Relaxed surfaces of Mg5Ta3N8 (R-3m)

Miller indices refer to the conventional cell with roughly a = 6.2 Å, c = 15.3 Å. A slab's termination, or an adsorbate's site, needn't be the most stable one. Unless it was free, the lattice is the bulk crystal's, which may come from another functional.

A (01-12) slab (10 Mg, 16 N and 6 Ta atoms), relaxed in r2SCAN with the first 16 atoms held:
32
Lattice="6.1522 0 0 0 6.1783 0 0 0 21.5386" pbc="T T F"
N 3.076 3.004 6.142
N 3.076 0.138 6.214
N 0 0.16 6.154
N 0 3.026 6.195
Mg 1.522 4.658 6.265
Mg 4.63 4.658 6.265
Ta 1.523 1.589 6.363
Ta 4.629 1.589 6.363
N 1.587 1.55 8.344
N 4.565 1.55 8.344
Mg 0 0.052 8.412
Ta 3.076 0.052 8.412
Mg 0 3.141 8.412
Mg 3.076 3.141 8.412
N 1.587 4.733 8.479
N 4.565 4.733 8.479
N 0 0.009 10.569
N 3.076 0.062 10.555
Mg 1.553 1.629 10.621
Mg 4.599 1.629 10.621
N 3.076 3.272 10.568
N 0 3.193 10.67
Ta 1.549 4.75 10.664
Ta 4.603 4.75 10.664
Ta 0 3.007 12.694
N 1.487 4.696 12.681
N 4.665 4.696 12.681
Mg 0 0.087 12.802
Mg 3.076 0.189 12.823
N 1.476 1.717 12.849
N 4.676 1.717 12.849
Mg 3.076 3.181 12.792

A (01-12) slab with O added as an adsorbate (10 Mg, 16 N, 1 O and 6 Ta atoms), relaxed in r2SCAN with the first 16 atoms held:
33
Lattice="6.1522 0 0 0 6.1783 0 0 0 21.5386" pbc="T T F"
N 1.47 1.693 6.226
N 4.682 1.693 6.226
Mg 0 0.052 6.264
Mg 3.076 0.146 6.264
Mg 3.076 3.157 6.266
Ta 0 2.998 6.364
N 1.48 4.654 6.396
N 4.672 4.654 6.396
Mg 1.538 1.61 8.447
Mg 4.614 1.61 8.447
N 0 3.2 8.415
N 3.076 3.25 8.449
Ta 1.538 4.699 8.447
Ta 4.614 4.699 8.447
N 0 6.148 8.446
N 3.076 0.02 8.479
N 1.559 4.717 10.534
N 4.531 1.524 10.578
N 4.565 4.733 10.584
Mg 0.015 0.04 10.664
Ta 3.226 0.102 10.721
N 1.558 1.556 10.737
Mg 6.077 3.122 10.67
Mg 3.072 3.151 10.675
N 3.073 0.109 12.748
Ta 1.434 1.649 12.69
N 6.138 3.028 12.843
Mg 1.523 4.681 12.82
N 0.042 0.167 12.908
N 3.027 3.007 12.91
Mg 4.646 4.648 12.889
Ta 4.562 1.602 13.309
O 4.538 1.536 15.034

A (01-12) slab with O added as an adsorbate (10 Mg, 16 N, 1 O and 6 Ta atoms), relaxed in r2SCAN with the first 16 atoms held:
33
Lattice="6.1522 0 0 0 6.1783 0 0 0 21.5386" pbc="T T F"
N 3.076 3.004 6.142
N 3.076 0.138 6.214
N 0 0.16 6.154
N 0 3.026 6.195
Mg 1.522 4.658 6.265
Mg 4.63 4.658 6.265
Ta 1.523 1.589 6.363
Ta 4.629 1.589 6.363
N 1.587 1.55 8.344
N 4.565 1.55 8.344
Mg 0 0.052 8.412
Ta 3.076 0.052 8.412
Mg 0 3.141 8.412
Mg 3.076 3.141 8.412
N 1.587 4.733 8.479
N 4.565 4.733 8.479
N 3.071 0.067 10.45
N 0.004 3.278 10.54
N 3.076 3.286 10.594
N 6.146 6.154 10.588
Mg 1.508 1.633 10.805
Mg 4.635 1.644 10.802
Ta 1.538 4.664 10.788
Ta 4.675 4.688 10.787
N 1.533 4.727 12.705
N 4.633 4.725 12.706
Mg 0.006 0.104 12.942
N 1.497 1.688 12.902
N 4.663 1.69 12.901
Mg 3.08 0.226 13.013
Mg 3.082 3.148 12.954
Ta 0.004 3.013 13.295
O 0.005 3.226 15.018

A (01-12) slab (10 Mg, 16 N and 6 Ta atoms), relaxed in r2SCAN with the first 16 atoms held:
32
Lattice="6.1522 0 0 0 6.1783 0 0 0 21.5386" pbc="T T F"
N 1.47 1.693 6.226
N 4.682 1.693 6.226
Mg 0 0.052 6.264
Mg 3.076 0.146 6.264
Mg 3.076 3.157 6.266
Ta 0 2.998 6.364
N 1.48 4.654 6.396
N 4.672 4.654 6.396
Mg 1.538 1.61 8.447
Mg 4.614 1.61 8.447
N 0 3.2 8.415
N 3.076 3.25 8.449
Ta 1.538 4.699 8.447
Ta 4.614 4.699 8.447
N 0 6.148 8.446
N 3.076 0.02 8.479
Mg 0.001 0.016 10.621
Mg 3.077 3.129 10.618
Mg 0.001 3.179 10.642
N 1.584 4.7 10.64
N 4.57 4.701 10.639
N 1.57 1.565 10.736
N 4.583 1.566 10.737
Ta 3.077 6.101 10.656
Ta 1.522 1.581 12.683
Ta 4.631 1.585 12.683
N 3.077 0.113 12.825
Mg 1.522 4.637 12.839
Mg 4.637 4.64 12.839
N 0 0.149 12.923
N 0.001 3.014 12.883
N 3.077 2.983 12.941
